Relaxed structures from a DFT study of O at the coincidence interface of Rh(111) with TiN(001)

They can include metastable forms and reference structures, such as a clean host or a free molecule. Learned potentials proposed many of the starting structures, and made any amorphous part.

A periodic cell (N44ORh95Ti44), relaxed in r2SCAN with the first 38 atoms held:
184
Lattice="-2.6874 9.3093 0 -10.7495 0 0 0.4083 1.3822 21.9983" pbc="T T T"
N -6.881 10.196 18.382
Ti -6.222 1.343 18.542
N -8.317 1.757 18.542
N -1.761 2.547 18.546
Ti -3.831 2.932 18.534
N -5.904 3.469 18.491
Ti -7.936 3.831 18.547
N -10.029 4.297 18.529
N -3.457 5.067 18.523
Ti -5.543 5.539 18.524
N -7.606 6.022 18.494
N -11.761 6.814 18.474
N -5.158 7.612 18.507
Ti -7.256 8.15 18.543
N -9.307 8.539 18.509
Ti -4.852 9.744 18.547
Ti -10.439 2.173 18.62
Ti -1.404 4.754 18.635
Ti -9.648 6.369 18.592
Ti -3.11 7.27 18.577
Ti -11.348 8.917 18.623
N -2.752 9.334 18.558
Rh -2.211 2.111 20.636
Rh -3.568 4.478 20.612
Rh -7.611 6.613 20.608
Rh -4.902 6.829 20.635
Rh -8.946 8.991 20.632
Rh -7.676 2.021 20.659
Rh -6.253 4.283 20.658
Rh -3.489 9.085 20.696
Rh -4.891 2.052 20.825
Rh -9.053 4.38 20.77
Rh -6.227 9.084 20.819
Rh -2.175 6.724 20.885
Rh -10.283 2.064 21.022
Rh -0.878 4.394 21.004
Rh -10.323 6.718 20.964
Rh -11.631 9.037 21.001
Rh -6.712 4.527 0.899
Rh -8.068 6.846 0.938
Rh -8.071 2.21 0.956
Rh -5.37 2.221 0.967
Rh -2.707 2.228 1.02
Rh -4.037 4.578 0.956
Rh -5.362 6.895 0.978
Rh -9.426 9.178 0.951
Rh -6.712 9.211 0.99
Rh -9.388 4.543 1.06
Rh -10.722 6.887 1.128
Rh -2.677 6.867 1.101
Rh -12.063 9.212 1.15
Rh -4.036 9.198 1.052
Rh -10.721 2.22 1.161
Rh -1.324 4.539 1.157
Rh -5.392 3.764 3.134
Rh -6.725 1.435 3.178
Rh -4.062 1.438 3.174
Rh -1.366 1.435 3.236
Rh -8.046 3.759 3.204
Rh -2.725 3.765 3.221
Rh -9.387 6.093 3.247
Rh -6.733 6.088 3.154
Rh -4.062 6.093 3.194
Rh -8.078 8.415 3.172
Rh -5.403 8.422 3.186
Rh -9.38 1.443 3.285
Rh -10.731 3.768 3.292
Rh -12.083 6.096 3.275
Rh -10.727 8.426 3.281
Rh -2.691 8.419 3.253
Rh -5.419 0.659 5.408
Rh -2.725 0.653 5.366
Rh -0.007 0.665 5.42
Rh -6.746 2.971 5.424
Rh -4.075 2.977 5.38
Rh -1.358 2.985 5.392
Rh -8.082 5.306 5.447
Rh -5.415 5.298 5.354
Rh -2.703 5.309 5.379
Rh -6.764 7.631 5.362
Rh -4.053 7.634 5.37
Rh -8.061 0.66 5.492
Rh -9.395 2.993 5.47
Rh -10.748 5.326 5.478
Rh -9.419 7.643 5.492
Rh -12.091 7.655 5.456
Rh -2.738 2.208 7.526
Rh -4.069 4.533 7.512
Rh -5.419 6.878 7.492
Rh -2.723 6.857 7.535
Rh -6.775 9.201 7.519
Rh -4.076 9.189 7.53
Rh -10.78 2.218 7.566
Rh -5.393 2.185 7.627
Rh -6.753 4.516 7.589
Rh -1.387 4.531 7.557
Rh -12.127 9.2 7.64
Rh -8.051 2.21 7.746
Rh -9.409 4.548 7.725
Rh -10.772 6.887 7.717
Rh -8.095 6.853 7.657
Rh -9.41 9.189 7.777
Rh -1.409 1.48 9.744
Rh -5.37 3.772 9.716
Rh -2.744 3.793 9.741
Rh -4.112 6.107 9.697
Rh -5.486 8.383 9.665
Rh -9.557 1.423 9.803
Rh -10.872 3.74 9.76
Rh -6.708 6.045 9.759
Rh -1.491 6.056 9.779
Rh -2.798 8.397 9.794
Rh -8.076 8.309 9.944
Rh -6.657 1.398 10.072
Rh -8.115 3.734 10.086
Rh -9.527 6.075 10.098
Rh -10.889 8.449 10.051
O -3.354 0.969 10.23
Ti -4.095 0.861 11.914
Ti -3.418 5.112 11.971
Ti -2.734 9.434 12.047
Ti -8.361 1.758 12.107
Ti -1.694 2.65 12.125
Ti -5.859 3.421 12.108
Ti -10.05 4.27 12.107
Ti -7.59 5.981 12.097
Ti -11.783 6.834 12.105
Ti -5.091 7.599 12.062
N -6.226 1.325 12.159
N -3.782 2.99 12.223
N -7.955 3.86 12.2
N -9.663 6.379 12.204
N -7.238 8.096 12.166
Ti -9.315 8.547 12.16
N -11.368 8.919 12.185
N -10.399 2.179 12.302
N -1.36 4.713 12.338
N -5.496 5.535 12.295
N -3.064 7.237 12.309
N -4.745 9.749 12.361
N -6.857 10.201 14.238
Ti -6.245 1.325 14.275
N -8.324 1.739 14.265
Ti -10.402 2.163 14.337
N -1.725 2.59 14.302
Ti -3.795 3.004 14.277
N -5.878 3.431 14.258
Ti -7.963 3.857 14.305
N -10.037 4.283 14.289
Ti -1.369 4.726 14.319
N -3.436 5.116 14.305
Ti -5.508 5.544 14.287
N -7.595 5.976 14.261
Ti -9.674 6.382 14.3
N -11.746 6.823 14.282
Ti -3.075 7.248 14.307
N -5.149 7.655 14.275
Ti -7.228 8.102 14.274
N -9.305 8.513 14.257
Ti -11.388 8.927 14.314
N -2.701 9.356 14.303
Ti -4.769 9.763 14.293
N -6.257 1.326 16.406
Ti -8.335 1.74 16.407
Ti -1.736 2.579 16.429
N -3.811 3.002 16.424
Ti -5.889 3.448 16.375
N -7.967 3.863 16.43
Ti -10.041 4.278 16.437
Ti -3.439 5.105 16.442
N -5.521 5.545 16.433
Ti -7.606 6 16.392
N -9.675 6.402 16.433
Ti -11.753 6.818 16.436
Ti -5.156 7.64 16.404
N -7.233 8.092 16.414
Ti -9.31 8.528 16.375
N -11.389 8.94 16.45
Ti -2.707 9.355 16.445
N -4.789 9.768 16.448
Ti -6.865 10.194 16.365
N -10.406 2.16 16.481
N -1.367 4.693 16.479
N -3.079 7.231 16.462

A periodic cell (N44ORh95Ti44), relaxed in r2SCAN with the first 38 atoms held:
184
Lattice="-2.6874 9.3093 0 -10.7495 0 0 0.4083 1.3822 21.9983" pbc="T T T"
N -6.881 10.196 18.382
Ti -6.222 1.343 18.542
N -8.317 1.757 18.542
N -1.761 2.547 18.546
Ti -3.831 2.932 18.534
N -5.904 3.469 18.491
Ti -7.936 3.831 18.547
N -10.029 4.297 18.529
N -3.457 5.067 18.523
Ti -5.543 5.539 18.524
N -7.606 6.022 18.494
N -11.761 6.814 18.474
N -5.158 7.612 18.507
Ti -7.256 8.15 18.543
N -9.307 8.539 18.509
Ti -4.852 9.744 18.547
Ti -10.439 2.173 18.62
Ti -1.404 4.754 18.635
Ti -9.648 6.369 18.592
Ti -3.11 7.27 18.577
Ti -11.348 8.917 18.623
N -2.752 9.334 18.558
Rh -2.211 2.111 20.636
Rh -3.568 4.478 20.612
Rh -7.611 6.613 20.608
Rh -4.902 6.829 20.635
Rh -8.946 8.991 20.632
Rh -7.676 2.021 20.659
Rh -6.253 4.283 20.658
Rh -3.489 9.085 20.696
Rh -4.891 2.052 20.825
Rh -9.053 4.38 20.77
Rh -6.227 9.084 20.819
Rh -2.175 6.724 20.885
Rh -10.283 2.064 21.022
Rh -0.878 4.394 21.004
Rh -10.323 6.718 20.964
Rh -11.631 9.037 21.001
Rh -6.681 4.532 0.895
Rh -8.039 6.854 0.935
Rh -8.043 2.216 0.952
Rh -5.336 2.228 0.951
Rh -2.68 2.229 1.026
Rh -9.359 4.558 1.048
Rh -4.011 4.582 0.956
Rh -5.335 6.9 0.972
Rh -9.396 9.181 0.953
Rh -6.68 9.215 0.981
Rh -1.296 4.547 1.141
Rh -10.691 6.893 1.113
Rh -2.652 6.868 1.1
Rh -12.031 9.214 1.139
Rh -4.01 9.195 1.053
Rh -10.688 2.222 1.155
Rh -5.351 3.768 3.127
Rh -6.692 6.088 3.145
Rh -6.682 1.438 3.158
Rh -4.016 1.443 3.157
Rh -1.325 1.437 3.224
Rh -8.01 3.77 3.179
Rh -2.673 3.777 3.203
Rh -9.342 6.103 3.241
Rh -4.025 6.097 3.193
Rh -8.032 8.415 3.172
Rh -5.365 8.421 3.187
Rh -2.649 8.419 3.246
Rh -9.343 1.452 3.267
Rh -10.689 3.779 3.266
Rh -12.039 6.101 3.265
Rh -10.682 8.428 3.267
Rh -4.021 2.992 5.348
Rh -10.706 0.669 5.396
Rh -8.013 0.661 5.446
Rh -5.363 0.652 5.367
Rh -2.676 0.658 5.361
Rh -9.355 3.012 5.447
Rh -6.697 2.975 5.383
Rh -1.303 2.993 5.368
Rh -8.032 5.316 5.443
Rh -5.372 5.314 5.358
Rh -2.648 5.316 5.367
Rh -6.729 7.648 5.392
Rh -4.002 7.635 5.365
Rh -12.016 7.659 5.45
Rh -10.687 5.343 5.456
Rh -9.358 7.667 5.511
Rh -10.726 2.218 7.549
Rh -5.304 2.181 7.526
Rh -2.654 2.223 7.487
Rh -4.009 4.538 7.487
Rh -1.307 4.542 7.536
Rh -2.65 6.846 7.527
Rh -5.358 6.867 7.508
Rh -6.705 9.173 7.55
Rh -4.011 9.178 7.513
Rh -8.097 2.224 7.649
Rh -6.699 4.541 7.606
Rh -12.094 9.182 7.603
Rh -9.354 4.576 7.707
Rh -8.036 6.88 7.716
Rh -10.691 6.951 7.713
O -6.697 1.027 8.305
Rh -3.925 1.403 9.698
Rh -1.29 1.404 9.733
Rh -5.277 3.717 9.731
Rh -2.653 3.728 9.708
Rh -4.006 6.039 9.686
Rh -5.308 8.379 9.686
Rh -9.428 1.391 9.787
Rh -10.783 3.713 9.751
Rh -12.122 6.031 9.759
Rh -6.611 6.012 9.791
Rh -2.695 8.366 9.77
Rh -8.04 3.722 10.096
Rh -9.418 6.096 10.072
Rh -7.86 8.289 10.094
Rh -10.839 8.369 10.052
Rh -6.594 1.29 10.229
Ti -1.735 2.628 11.997
Ti -3.435 5.08 11.973
Ti -5.109 7.582 12.034
Ti -4.135 0.852 12.096
Ti -8.384 1.758 12.141
Ti -5.884 3.441 12.098
Ti -10.081 4.276 12.095
Ti -7.611 5.976 12.132
Ti -11.81 6.859 12.087
Ti -2.748 9.451 12.079
N -7.977 3.857 12.213
N -9.681 6.37 12.202
N -7.256 8.094 12.183
Ti -9.348 8.525 12.174
N -11.388 8.937 12.205
N -6.278 1.338 12.267
N -10.429 2.188 12.327
N -3.811 2.997 12.306
N -1.385 4.708 12.332
N -5.515 5.526 12.288
N -3.086 7.235 12.296
N -4.794 9.784 12.294
Ti -6.271 1.332 14.29
N -8.349 1.744 14.292
Ti -10.436 2.183 14.341
N -1.744 2.588 14.315
Ti -3.799 3.007 14.292
N -5.898 3.437 14.276
Ti -7.983 3.859 14.318
N -10.058 4.285 14.292
Ti -1.386 4.723 14.306
N -3.45 5.121 14.311
Ti -5.522 5.549 14.3
N -7.611 5.972 14.268
Ti -9.696 6.376 14.31
N -11.765 6.822 14.278
Ti -3.09 7.243 14.299
N -5.162 7.66 14.269
Ti -7.241 8.088 14.295
N -9.325 8.509 14.273
Ti -11.411 8.928 14.327
N -2.721 9.359 14.292
Ti -4.778 9.767 14.294
N -6.87 10.2 14.256
N -6.269 1.328 16.418
Ti -8.349 1.737 16.42
Ti -1.741 2.584 16.448
N -3.819 3.006 16.438
Ti -5.898 3.455 16.394
N -7.976 3.862 16.436
Ti -10.053 4.281 16.443
Ti -3.444 5.106 16.446
N -5.526 5.545 16.436
Ti -7.613 6.003 16.392
N -9.685 6.403 16.439
Ti -11.762 6.82 16.436
Ti -5.159 7.637 16.403
N -7.241 8.091 16.418
Ti -9.323 8.524 16.388
Ti -2.723 9.356 16.437
N -4.795 9.769 16.442
Ti -6.866 10.191 16.366
N -10.417 2.161 16.486
N -1.376 4.692 16.48
N -3.087 7.232 16.459
N -11.398 8.94 16.458

A periodic cell (N44ORh95Ti44), relaxed in r2SCAN with the first 38 atoms held:
184
Lattice="-2.6874 9.3093 0 -10.7495 0 0 0.4083 1.3822 21.9983" pbc="T T T"
N -6.881 10.196 18.382
Ti -6.222 1.343 18.542
N -8.317 1.757 18.542
N -1.761 2.547 18.546
Ti -3.831 2.932 18.534
N -5.904 3.469 18.491
Ti -7.936 3.831 18.547
N -10.029 4.297 18.529
N -3.457 5.067 18.523
Ti -5.543 5.539 18.524
N -7.606 6.022 18.494
N -11.761 6.814 18.474
N -5.158 7.612 18.507
Ti -7.256 8.15 18.543
N -9.307 8.539 18.509
Ti -4.852 9.744 18.547
Ti -10.439 2.173 18.62
Ti -1.404 4.754 18.635
Ti -9.648 6.369 18.592
Ti -3.11 7.27 18.577
Ti -11.348 8.917 18.623
N -2.752 9.334 18.558
Rh -2.211 2.111 20.636
Rh -3.568 4.478 20.612
Rh -7.611 6.613 20.608
Rh -4.902 6.829 20.635
Rh -8.946 8.991 20.632
Rh -7.676 2.021 20.659
Rh -6.253 4.283 20.658
Rh -3.489 9.085 20.696
Rh -4.891 2.052 20.825
Rh -9.053 4.38 20.77
Rh -6.227 9.084 20.819
Rh -2.175 6.724 20.885
Rh -10.283 2.064 21.022
Rh -0.878 4.394 21.004
Rh -10.323 6.718 20.964
Rh -11.631 9.037 21.001
Rh -6.667 4.55 0.895
Rh -8.027 6.874 0.945
Rh -8.026 2.232 0.957
Rh -5.326 2.241 0.958
Rh -2.67 2.243 1.024
Rh -9.343 4.572 1.036
Rh -3.992 4.592 0.977
Rh -5.326 6.915 0.976
Rh -9.382 9.201 0.961
Rh -6.67 9.232 0.989
Rh -10.679 2.239 1.146
Rh -1.286 4.561 1.144
Rh -10.677 6.91 1.113
Rh -2.641 6.891 1.11
Rh -12.018 9.234 1.134
Rh -4.003 9.214 1.054
Rh -5.348 3.793 3.136
Rh -6.662 1.469 3.185
Rh -4.001 1.466 3.178
Rh -1.301 1.465 3.228
Rh -7.998 3.795 3.193
Rh -2.67 3.796 3.208
Rh -9.327 6.127 3.242
Rh -6.677 6.111 3.152
Rh -4.015 6.122 3.196
Rh -8.013 8.445 3.188
Rh -2.632 8.443 3.239
Rh -5.348 8.45 3.189
Rh -9.317 1.467 3.26
Rh -10.675 3.805 3.256
Rh -12.026 6.123 3.26
Rh -10.665 8.454 3.265
Rh -10.684 0.701 5.408
Rh -5.337 0.7 5.422
Rh -2.632 0.698 5.376
Rh -9.362 3.015 5.363
Rh -6.663 3.027 5.432
Rh -3.994 3.023 5.372
Rh -1.291 3.03 5.376
Rh -10.679 5.372 5.446
Rh -7.993 5.358 5.446
Rh -5.339 5.352 5.368
Rh -2.63 5.353 5.364
Rh -12.012 7.698 5.433
Rh -6.681 7.69 5.395
Rh -3.974 7.676 5.364
Rh -7.988 0.694 5.47
Rh -9.331 7.683 5.495
O -9.645 2.858 7.288
Rh -2.558 2.262 7.494
Rh -3.96 4.597 7.498
Rh -1.289 4.585 7.522
Rh -5.317 6.932 7.52
Rh -2.614 6.905 7.521
Rh -3.945 9.23 7.508
Rh -5.288 2.251 7.595
Rh -6.631 4.592 7.607
Rh -12.028 9.242 7.608
Rh -6.64 9.261 7.569
Rh -7.975 6.925 7.689
Rh -10.669 6.961 7.703
Rh -7.877 2.191 7.832
Rh -9.338 4.726 7.8
Rh -9.296 9.231 7.779
Rh -1.214 1.513 9.617
Rh -3.876 1.498 9.735
Rh -10.733 3.74 9.733
Rh -5.234 3.813 9.745
Rh -2.597 3.797 9.689
Rh -3.966 6.131 9.701
Rh -5.271 8.464 9.718
Rh -2.645 8.461 9.729
Rh -9.424 1.502 9.8
Rh -12.085 6.106 9.757
Rh -6.589 6.118 9.797
Rh -7.887 8.427 10.031
Rh -10.764 8.5 10.022
Rh -6.58 1.468 10.098
Rh -7.995 3.804 10.127
Rh -9.383 6.155 10.107
Ti -1.769 2.585 11.948
Ti -3.445 5.065 11.966
Ti -5.129 7.559 12.028
Ti -4.146 0.831 12.095
Ti -8.379 1.716 12.102
Ti -5.876 3.415 12.113
Ti -10.12 4.263 12.072
Ti -7.607 5.952 12.133
Ti -11.813 6.854 12.085
Ti -2.772 9.419 12.095
N -6.279 1.315 12.207
N -7.991 3.84 12.219
N -9.691 6.366 12.209
N -7.259 8.072 12.173
Ti -9.331 8.505 12.172
N -11.391 8.913 12.183
N -10.447 2.164 12.301
N -3.821 2.987 12.313
N -1.394 4.68 12.333
N -5.524 5.509 12.295
N -3.095 7.22 12.304
N -4.797 9.77 12.298
Ti -6.28 1.325 14.293
N -8.353 1.729 14.275
Ti -10.439 2.167 14.324
N -1.749 2.572 14.32
Ti -3.796 2.988 14.292
N -5.902 3.42 14.273
Ti -7.994 3.844 14.302
N -10.066 4.271 14.288
Ti -1.393 4.706 14.302
N -3.455 5.108 14.313
Ti -5.524 5.53 14.303
N -7.616 5.96 14.268
Ti -9.702 6.363 14.301
N -11.77 6.809 14.277
Ti -3.096 7.228 14.297
N -5.167 7.647 14.271
Ti -7.243 8.076 14.294
N -9.328 8.5 14.266
Ti -11.411 8.917 14.318
N -2.725 9.344 14.289
Ti -4.79 9.754 14.298
N -6.877 10.186 14.251
N -6.272 1.321 16.416
Ti -8.352 1.73 16.412
Ti -1.74 2.576 16.448
N -3.821 3 16.438
Ti -5.903 3.445 16.389
N -7.98 3.856 16.431
Ti -10.055 4.27 16.441
Ti -3.445 5.099 16.447
N -5.53 5.54 16.437
Ti -7.618 5.998 16.391
N -9.687 6.397 16.435
Ti -11.763 6.814 16.434
Ti -5.161 7.629 16.405
N -7.244 8.084 16.418
Ti -9.326 8.52 16.379
Ti -2.723 9.351 16.429
N -4.797 9.763 16.444
Ti -6.873 10.182 16.362
N -10.421 2.155 16.48
N -1.377 4.685 16.479
N -3.088 7.224 16.459
N -11.4 8.934 16.454

A slab (N44ORh96Ti44), relaxed in r2SCAN with the first 38 atoms held:
185
Lattice="-2.6874 9.3093 0 -10.7495 0 0 0 0 32.61" pbc="T T F"
N -4.193 0.887 12.735
N -5.904 3.469 12.844
N -7.606 6.022 12.847
N -11.761 6.814 12.827
N -0.064 0.025 12.911
Ti -2.164 0.435 12.9
Ti -6.222 1.343 12.895
N -8.317 1.757 12.895
N -1.761 2.547 12.899
Ti -3.831 2.932 12.887
Ti -7.936 3.831 12.899
N -10.029 4.297 12.882
N -3.457 5.067 12.876
Ti -5.543 5.539 12.877
Ti -9.648 6.369 12.945
Ti -3.11 7.27 12.93
N -5.158 7.612 12.86
Ti -7.256 8.15 12.896
N -9.307 8.539 12.862
Ti -10.439 2.173 12.973
Ti -1.404 4.754 12.988
Ti -11.348 8.917 12.976
Rh -7.676 2.021 15.012
Rh -2.211 2.111 14.989
Rh -6.253 4.283 15.011
Rh -3.568 4.478 14.965
Rh -7.611 6.613 14.961
Rh -4.902 6.829 14.988
Rh -8.946 8.991 14.985
Rh -3.489 9.085 15.049
Rh -9.053 4.38 15.123
Rh -4.891 2.052 15.178
Rh -2.175 6.724 15.238
Rh -6.227 9.084 15.172
Rh -10.323 6.718 15.317
Rh -10.283 2.064 15.375
Rh -11.627 4.394 15.357
Rh -11.631 9.037 15.354
O -3.446 5.119 4.396
Ti -3.45 5.12 6.028
N -2.105 0.466 6.516
N -6.264 1.315 6.513
N -10.414 2.168 6.527
N -3.819 2.985 6.538
N -7.97 3.858 6.521
N -5.542 5.547 6.542
N -9.691 6.389 6.521
N -3.081 7.256 6.545
N -7.242 8.078 6.506
N -11.398 8.934 6.525
N -1.36 4.697 6.553
Ti -0.032 0.063 6.684
Ti -4.183 0.87 6.654
Ti -8.344 1.735 6.685
Ti -1.744 2.597 6.679
Ti -5.896 3.435 6.664
Ti -10.035 4.268 6.681
Ti -7.623 5.98 6.672
Ti -11.764 6.809 6.673
Ti -5.149 7.644 6.667
Ti -9.325 8.512 6.675
N -4.183 0.896 8.617
N -5.891 3.429 8.637
N -7.599 5.961 8.647
N -11.762 6.817 8.649
N -5.161 7.659 8.641
N -0.035 0.039 8.66
Ti -2.111 0.463 8.664
Ti -6.255 1.312 8.663
N -8.34 1.741 8.663
Ti -10.415 2.176 8.692
N -1.743 2.585 8.658
Ti -3.807 3.07 8.652
Ti -7.966 3.86 8.676
N -10.06 4.283 8.656
Ti -1.428 4.712 8.666
N -3.448 5.12 8.704
Ti -5.473 5.533 8.652
Ti -9.695 6.39 8.676
Ti -3.091 7.174 8.663
Ti -7.243 8.07 8.658
N -9.322 8.505 8.65
Ti -11.402 8.936 8.682
Ti -4.182 0.87 10.694
Ti -8.344 1.739 10.748
Ti -1.742 2.588 10.744
Ti -5.898 3.454 10.713
Ti -7.623 6.003 10.73
Ti -5.149 7.627 10.721
Ti -9.328 8.523 10.729
Ti -0.035 0.05 10.754
N -2.105 0.458 10.796
N -6.268 1.324 10.79
N -10.417 2.159 10.835
N -3.818 3.008 10.787
N -7.974 3.86 10.807
Ti -10.047 4.275 10.765
N -1.376 4.695 10.826
Ti -3.437 5.109 10.823
N -5.523 5.541 10.791
N -9.685 6.398 10.813
Ti -11.763 6.807 10.762
N -3.084 7.227 10.814
N -7.242 8.087 10.788
N -11.398 8.936 10.825
Rh -6.313 1.255 17.309
Rh -3.6 1.29 17.347
Rh -7.647 3.593 17.308
Rh -4.941 3.61 17.324
Rh -6.284 5.912 17.262
Rh -3.614 5.964 17.317
Rh -7.642 8.236 17.3
Rh -4.939 8.282 17.339
Rh -0.935 1.276 17.404
Rh -2.286 3.617 17.377
Rh -8.965 5.929 17.389
Rh -8.955 1.286 17.492
Rh -10.304 3.605 17.503
Rh -11.658 5.929 17.502
Rh -13.013 8.256 17.453
Rh -10.3 8.27 17.465
Rh -4.945 0.496 19.528
Rh -6.288 2.83 19.524
Rh -3.616 2.831 19.539
Rh -7.618 5.152 19.529
Rh -4.95 5.157 19.503
Rh -6.289 7.474 19.509
Rh -10.332 0.501 19.602
Rh -7.614 0.502 19.604
Rh -2.276 0.504 19.554
Rh -8.958 2.831 19.615
Rh -0.936 2.829 19.593
Rh -10.307 5.156 19.619
Rh -2.286 5.158 19.584
Rh -11.664 7.484 19.618
Rh -8.955 7.478 19.573
Rh -3.627 7.486 19.563
Rh -4.953 2.047 21.76
Rh -2.274 2.049 21.764
Rh -10.325 2.057 21.789
Rh -7.627 2.054 21.784
Rh -11.671 4.382 21.784
Rh -8.967 4.382 21.785
Rh -6.289 4.373 21.761
Rh -3.619 4.379 21.759
Rh -10.317 6.71 21.793
Rh -7.627 6.7 21.764
Rh -4.957 6.703 21.751
Rh -2.267 6.706 21.78
Rh -11.666 9.04 21.794
Rh -8.972 9.03 21.777
Rh -6.298 9.028 21.756
Rh -3.612 9.03 21.774
Rh -3.612 1.27 23.944
Rh -0.926 1.276 23.946
Rh -4.952 3.598 23.949
Rh -2.271 3.602 23.945
Rh -6.292 5.926 23.948
Rh -3.615 5.927 23.944
Rh -4.957 8.252 23.945
Rh -8.98 1.28 23.964
Rh -6.29 1.273 23.959
Rh -10.325 3.607 23.959
Rh -7.631 3.603 23.962
Rh -11.671 5.932 23.959
Rh -8.975 5.932 23.962
Rh -13.017 8.258 23.954
Rh -10.322 8.261 23.964
Rh -7.635 8.252 23.953
Rh -10.329 0.501 26.105
Rh -7.637 0.501 26.115
Rh -4.948 0.492 26.11
Rh -2.266 0.495 26.099
Rh -8.982 2.831 26.112
Rh -6.293 2.822 26.114
Rh -3.609 2.82 26.1
Rh -0.924 2.827 26.101
Rh -4.951 5.147 26.105
Rh -10.328 5.157 26.109
Rh -7.636 5.151 26.115
Rh -2.268 5.154 26.101
Rh -11.673 7.484 26.109
Rh -8.98 7.481 26.115
Rh -6.293 7.473 26.108
Rh -3.611 7.479 26.101

A slab (N44ORh96Ti44), relaxed in r2SCAN with the first 38 atoms held:
185
Lattice="-2.6874 9.3093 0 -10.7495 0 0 0 0 32.61" pbc="T T F"
N -4.193 0.887 12.735
N -5.904 3.469 12.844
N -7.606 6.022 12.847
N -11.761 6.814 12.827
N -0.064 0.025 12.911
Ti -2.164 0.435 12.9
Ti -6.222 1.343 12.895
N -8.317 1.757 12.895
N -1.761 2.547 12.899
Ti -3.831 2.932 12.887
Ti -7.936 3.831 12.899
N -10.029 4.297 12.882
N -3.457 5.067 12.876
Ti -5.543 5.539 12.877
Ti -9.648 6.369 12.945
Ti -3.11 7.27 12.93
N -5.158 7.612 12.86
Ti -7.256 8.15 12.896
N -9.307 8.539 12.862
Ti -10.439 2.173 12.973
Ti -1.404 4.754 12.988
Ti -11.348 8.917 12.976
Rh -7.676 2.021 15.012
Rh -2.211 2.111 14.989
Rh -6.253 4.283 15.011
Rh -3.568 4.478 14.965
Rh -7.611 6.613 14.961
Rh -4.902 6.829 14.988
Rh -8.946 8.991 14.985
Rh -3.489 9.085 15.049
Rh -9.053 4.38 15.123
Rh -4.891 2.052 15.178
Rh -2.175 6.724 15.238
Rh -6.227 9.084 15.172
Rh -10.323 6.718 15.317
Rh -10.283 2.064 15.375
Rh -11.627 4.394 15.357
Rh -11.631 9.037 15.354
N -2.106 0.466 6.51
N -6.268 1.318 6.504
N -10.417 2.161 6.523
N -3.818 3.008 6.507
N -7.977 3.856 6.516
N -1.376 4.699 6.519
N -5.529 5.545 6.509
N -9.686 6.393 6.515
N -3.086 7.236 6.518
N -7.241 8.084 6.501
N -11.396 8.932 6.517
Ti -0.032 0.046 6.689
Ti -4.185 0.891 6.657
Ti -8.344 1.738 6.686
Ti -1.737 2.585 6.685
Ti -5.9 3.433 6.671
Ti -10.052 4.276 6.686
Ti -3.448 5.12 6.681
Ti -7.612 5.971 6.677
Ti -11.761 6.815 6.679
Ti -5.159 7.658 6.674
Ti -9.324 8.509 6.676
N -4.187 0.892 8.623
N -5.896 3.43 8.644
N -5.164 7.662 8.65
N -0.032 0.045 8.668
Ti -2.11 0.463 8.67
Ti -6.264 1.319 8.665
N -8.343 1.737 8.664
Ti -10.416 2.161 8.694
N -1.741 2.583 8.665
Ti -3.819 3.006 8.666
Ti -7.976 3.856 8.678
N -10.052 4.276 8.664
Ti -1.374 4.699 8.682
N -3.451 5.123 8.662
Ti -5.529 5.547 8.669
N -7.609 5.969 8.653
Ti -9.687 6.393 8.678
N -11.76 6.815 8.655
Ti -3.084 7.235 8.68
Ti -7.24 8.087 8.661
N -9.321 8.508 8.651
Ti -11.398 8.932 8.684
Ti -4.185 0.886 10.699
Ti -5.901 3.45 10.719
Ti -7.619 5.996 10.734
Ti -5.155 7.638 10.73
Ti -9.326 8.521 10.732
Ti -0.032 0.042 10.761
N -2.106 0.458 10.8
N -6.27 1.323 10.791
Ti -8.345 1.738 10.751
N -10.417 2.158 10.837
Ti -1.737 2.578 10.755
N -3.818 3.003 10.791
N -7.976 3.859 10.808
Ti -10.054 4.28 10.768
N -1.373 4.693 10.83
Ti -3.437 5.102 10.754
N -5.529 5.545 10.794
N -9.684 6.399 10.814
Ti -11.759 6.814 10.769
N -3.085 7.234 10.817
N -7.243 8.088 10.789
N -11.397 8.937 10.826
Rh -6.303 1.258 17.311
Rh -3.589 1.293 17.344
Rh -7.639 3.596 17.306
Rh -4.932 3.611 17.322
Rh -6.275 5.915 17.262
Rh -3.604 5.965 17.319
Rh -7.634 8.239 17.299
Rh -4.928 8.284 17.336
Rh -0.925 1.277 17.405
Rh -2.276 3.618 17.378
Rh -8.956 5.933 17.391
Rh -8.945 1.288 17.49
Rh -10.294 3.606 17.501
Rh -11.649 5.931 17.505
Rh -13.003 8.255 17.456
Rh -10.291 8.273 17.462
Rh -4.932 0.498 19.527
Rh -6.274 2.832 19.523
Rh -3.604 2.831 19.539
Rh -7.603 5.154 19.528
Rh -4.939 5.157 19.503
Rh -6.276 7.475 19.507
Rh -10.318 0.504 19.6
Rh -7.6 0.507 19.604
Rh -2.263 0.506 19.553
Rh -8.943 2.832 19.614
Rh -0.921 2.83 19.593
Rh -10.289 5.155 19.619
Rh -2.272 5.158 19.586
Rh -11.649 7.487 19.62
Rh -8.94 7.48 19.573
Rh -3.616 7.488 19.563
Rh -4.937 6.709 21.747
Rh -7.609 2.05 21.783
Rh -4.935 2.048 21.762
Rh -10.306 2.061 21.788
Rh -2.256 2.052 21.763
Rh -11.657 4.384 21.78
Rh -8.954 4.387 21.783
Rh -6.266 4.378 21.759
Rh -3.599 4.38 21.755
Rh -10.301 6.714 21.79
Rh -7.609 6.701 21.767
Rh -2.249 6.709 21.784
Rh -11.65 9.04 21.791
Rh -8.952 9.028 21.773
Rh -6.282 9.029 21.755
Rh -3.594 9.034 21.773
Rh -3.595 1.273 23.938
Rh -0.904 1.281 23.941
Rh -7.61 3.606 23.926
Rh -2.252 3.603 23.946
Rh -11.651 5.932 23.947
Rh -3.599 5.931 23.933
Rh -4.94 8.255 23.94
Rh -8.956 1.292 23.973
Rh -6.274 1.282 23.969
Rh -10.295 3.607 23.965
Rh -4.943 3.599 23.957
Rh -8.95 5.922 23.971
Rh -6.276 5.918 23.956
Rh -12.998 8.268 23.95
Rh -10.299 8.262 23.957
Rh -7.615 8.25 23.951
Rh -10.313 0.507 26.107
Rh -7.615 0.452 26.104
Rh -4.923 0.498 26.112
Rh -2.246 0.494 26.093
Rh -3.588 2.814 26.102
Rh -0.903 2.833 26.102
Rh -10.35 5.182 26.098
Rh -4.888 5.169 26.094
Rh -2.248 5.157 26.096
Rh -11.663 7.488 26.101
Rh -8.955 7.476 26.115
Rh -6.267 7.476 26.108
Rh -3.59 7.491 26.094
Rh -9.002 2.811 26.191
Rh -6.232 2.798 26.197
Rh -7.609 5.2 26.194
O -7.614 3.603 27.352
